Relaxed surfaces of Pt6As (P4/mmm)

Miller indices refer to the conventional cell with roughly a = 4.0 Å, c = 7.1 Å. A slab's termination, or an adsorbate's site, needn't be the most stable one. Unless it was free, the lattice is the bulk crystal's, which may come from another functional.

A (001) slab (4 As and 24 Pt atoms), relaxed in RPBE:
28
Lattice="5.6147 0 0 0 5.6147 0 0 0 29.0258" pbc="T T F"
As 2.807 0 7.315
Pt 1.377 1.43 8.758
Pt 4.238 1.43 8.758
Pt 1.377 4.184 8.758
Pt 4.238 4.184 8.758
Pt 0 0 10.771
Pt 0 2.807 10.821
Pt 2.807 2.807 10.771
Pt 2.807 0 10.857
Pt 1.408 1.399 12.889
Pt 4.207 1.399 12.889
Pt 1.408 4.215 12.889
Pt 4.207 4.215 12.889
As 2.807 0 14.523
As 0 2.807 14.503
Pt 1.399 1.408 16.137
Pt 4.215 1.408 16.137
Pt 1.399 4.207 16.137
Pt 4.215 4.207 16.137
Pt 2.807 0 18.204
Pt 0 2.807 18.169
Pt 0 0 18.255
Pt 2.807 2.807 18.255
Pt 1.43 1.377 20.268
Pt 4.184 1.377 20.268
Pt 1.43 4.238 20.268
Pt 4.184 4.238 20.268
As 0 2.807 21.711

A (001) slab with H added as an adsorbate (8 As, 1 H and 48 Pt atoms), relaxed in RPBE with the first 30 atoms held:
57
Lattice="5.6147 5.6147 0 -5.6147 5.6147 0 0 0 29.0258" pbc="T T F"
As -2.807 5.615 6.065
As 2.807 5.615 6.065
Pt -1.377 1.43 7.508
Pt 1.377 1.43 7.508
Pt -1.377 4.184 7.508
Pt 1.377 4.184 7.508
Pt -1.377 7.045 7.508
Pt 1.377 7.045 7.508
Pt -1.377 9.799 7.508
Pt 1.377 9.799 7.508
Pt 0 0 9.521
Pt -2.807 2.807 9.521
Pt 2.807 2.807 9.521
Pt 0 5.615 9.521
Pt 0 2.807 9.571
Pt -2.807 5.615 9.607
Pt 2.807 5.615 9.607
Pt 0 8.422 9.571
Pt -4.207 4.215 11.639
Pt -1.408 4.215 11.639
Pt 1.408 4.215 11.639
Pt 4.207 4.215 11.639
Pt -4.207 7.014 11.639
Pt -1.408 7.014 11.639
Pt 1.408 7.014 11.639
Pt 4.207 7.014 11.639
As 0 2.807 13.253
As -2.807 5.615 13.273
As 2.807 5.615 13.273
As 0 8.422 13.253
Pt -1.406 1.409 14.885
Pt 1.386 1.404 14.877
Pt -1.408 4.204 14.886
Pt 1.395 4.21 14.88
Pt -1.408 7.026 14.886
Pt 1.395 7.019 14.88
Pt -1.406 9.821 14.885
Pt 1.386 9.825 14.877
Pt -0.018 2.796 16.916
Pt -0.018 8.433 16.916
Pt 2.792 2.81 16.995
Pt -2.831 5.615 16.953
Pt -0.018 5.615 16.987
Pt 2.806 5.615 16.956
Pt 5.599 5.615 17.016
Pt 2.792 8.419 16.995
Pt -4.206 4.232 19.013
Pt -1.449 4.229 18.997
Pt 1.395 4.24 18.991
Pt -4.206 6.997 19.013
Pt -1.449 7 18.997
Pt 1.395 6.989 18.991
Pt 4.146 4.207 19.073
Pt 4.146 7.022 19.073
H 4.045 5.615 20.1
As 0.012 2.847 20.477
As 0.012 8.382 20.477

A (001) slab with H added as an adsorbate (8 As, 1 H and 48 Pt atoms), relaxed in RPBE with the first 30 atoms held:
57
Lattice="5.6147 5.6147 0 -5.6147 5.6147 0 0 0 29.0258" pbc="T T F"
As -2.807 5.615 6.065
As 2.807 5.615 6.065
Pt -1.377 1.43 7.508
Pt 1.377 1.43 7.508
Pt -1.377 4.184 7.508
Pt 1.377 4.184 7.508
Pt -1.377 7.045 7.508
Pt 1.377 7.045 7.508
Pt -1.377 9.799 7.508
Pt 1.377 9.799 7.508
Pt 0 0 9.521
Pt -2.807 2.807 9.521
Pt 2.807 2.807 9.521
Pt 0 5.615 9.521
Pt 0 2.807 9.571
Pt -2.807 5.615 9.607
Pt 2.807 5.615 9.607
Pt 0 8.422 9.571
Pt -4.207 4.215 11.639
Pt -1.408 4.215 11.639
Pt 1.408 4.215 11.639
Pt 4.207 4.215 11.639
Pt -4.207 7.014 11.639
Pt -1.408 7.014 11.639
Pt 1.408 7.014 11.639
Pt 4.207 7.014 11.639
As 0 2.807 13.253
As -2.807 5.615 13.273
As 2.807 5.615 13.273
As 0 8.422 13.253
Pt -1.407 1.416 14.884
Pt 1.397 1.41 14.858
Pt -1.409 4.216 14.881
Pt 1.391 4.214 14.884
Pt 4.209 4.213 14.88
Pt -1.402 7.037 14.896
Pt 1.399 7.023 14.883
Pt 1.385 9.824 14.896
Pt -0.003 2.81 16.908
Pt -0.038 8.46 16.949
Pt -0.011 0.015 17.002
Pt 2.793 2.818 17.002
Pt -2.826 5.633 16.953
Pt -0.013 5.632 16.99
Pt 2.808 5.614 16.955
Pt 2.79 8.435 16.99
Pt -4.21 4.248 19.003
Pt -1.446 4.254 18.998
Pt 1.386 4.253 19
Pt -4.194 7.002 19.025
Pt -1.44 7.017 19.003
Pt 1.417 7.005 18.992
Pt 4.169 7.036 19
Pt 4.149 4.273 19.124
H 3.522 4.9 20.422
As -0.019 2.827 20.46
As 0.036 8.386 20.486

A (001) slab with O added as an adsorbate (8 As, 1 O and 48 Pt atoms), relaxed in RPBE with the first 30 atoms held:
57
Lattice="5.6147 5.6147 0 -5.6147 5.6147 0 0 0 29.0258" pbc="T T F"
As -2.807 5.615 6.065
As 2.807 5.615 6.065
Pt -1.377 1.43 7.508
Pt 1.377 1.43 7.508
Pt -1.377 4.184 7.508
Pt 1.377 4.184 7.508
Pt -1.377 7.045 7.508
Pt 1.377 7.045 7.508
Pt -1.377 9.799 7.508
Pt 1.377 9.799 7.508
Pt 0 0 9.521
Pt -2.807 2.807 9.521
Pt 2.807 2.807 9.521
Pt 0 5.615 9.521
Pt 0 2.807 9.571
Pt -2.807 5.615 9.607
Pt 2.807 5.615 9.607
Pt 0 8.422 9.571
Pt -4.207 4.215 11.639
Pt -1.408 4.215 11.639
Pt 1.408 4.215 11.639
Pt 4.207 4.215 11.639
Pt -4.207 7.014 11.639
Pt -1.408 7.014 11.639
Pt 1.408 7.014 11.639
Pt 4.207 7.014 11.639
As 0 2.807 13.253
As -2.807 5.615 13.273
As 2.807 5.615 13.273
As 0 8.422 13.253
Pt -1.4 1.407 14.894
Pt 1.4 1.407 14.894
Pt -1.4 4.208 14.894
Pt 1.4 4.208 14.894
Pt -1.4 7.022 14.869
Pt 1.4 7.022 14.869
Pt -1.4 9.822 14.869
Pt 1.4 9.822 14.869
Pt 0 2.807 16.925
Pt 0 8.422 16.906
Pt -2.807 5.615 16.964
Pt 0 5.632 16.997
Pt 2.807 5.615 16.964
Pt -2.79 8.422 16.997
Pt 2.79 8.422 16.997
Pt 0 11.212 16.997
Pt -4.193 4.229 19.018
Pt -1.437 4.244 18.994
Pt 1.437 4.244 18.994
Pt 4.193 4.229 19.018
Pt -4.178 6.985 18.994
Pt -1.422 7 19.018
Pt 1.422 7 19.018
Pt 4.178 6.985 18.994
As 0 2.807 20.451
As 0 8.422 20.478
O 0 2.807 22.102

A (001) slab (8 As and 48 Pt atoms), relaxed in RPBE with the first 30 atoms held:
56
Lattice="5.6147 5.6147 0 -5.6147 5.6147 0 0 0 29.0258" pbc="T T F"
As -2.807 5.615 6.065
As 2.807 5.615 6.065
Pt -1.377 1.43 7.508
Pt 1.377 1.43 7.508
Pt -1.377 4.184 7.508
Pt 1.377 4.184 7.508
Pt -1.377 7.045 7.508
Pt 1.377 7.045 7.508
Pt -1.377 9.799 7.508
Pt 1.377 9.799 7.508
Pt 0 0 9.521
Pt -2.807 2.807 9.521
Pt 2.807 2.807 9.521
Pt 0 5.615 9.521
Pt 0 2.807 9.571
Pt -2.807 5.615 9.607
Pt 2.807 5.615 9.607
Pt 0 8.422 9.571
Pt -4.207 4.215 11.639
Pt -1.408 4.215 11.639
Pt 1.408 4.215 11.639
Pt 4.207 4.215 11.639
Pt -4.207 7.014 11.639
Pt -1.408 7.014 11.639
Pt 1.408 7.014 11.639
Pt 4.207 7.014 11.639
As 0 2.807 13.253
As -2.807 5.615 13.273
As 2.807 5.615 13.273
As 0 8.422 13.253
Pt -1.401 1.408 14.881
Pt 1.401 1.408 14.881
Pt -1.398 4.207 14.88
Pt 1.398 4.207 14.88
Pt -1.401 7.023 14.882
Pt 1.401 7.023 14.882
Pt -1.398 9.821 14.879
Pt 1.398 9.821 14.879
Pt 0 2.808 16.911
Pt -2.808 5.613 16.946
Pt 2.808 5.613 16.946
Pt 0 8.423 16.912
Pt 0 0.001 17.001
Pt -2.807 2.807 17.002
Pt 2.807 2.807 17.002
Pt 0 5.616 17.002
Pt -4.184 4.238 19.009
Pt -1.431 4.238 19.009
Pt 1.431 4.238 19.009
Pt 4.184 4.238 19.009
Pt -4.184 6.991 19.009
Pt -1.432 6.991 19.01
Pt 1.432 6.991 19.01
Pt 4.184 6.991 19.009
As 0 2.807 20.451
As 0 8.422 20.451
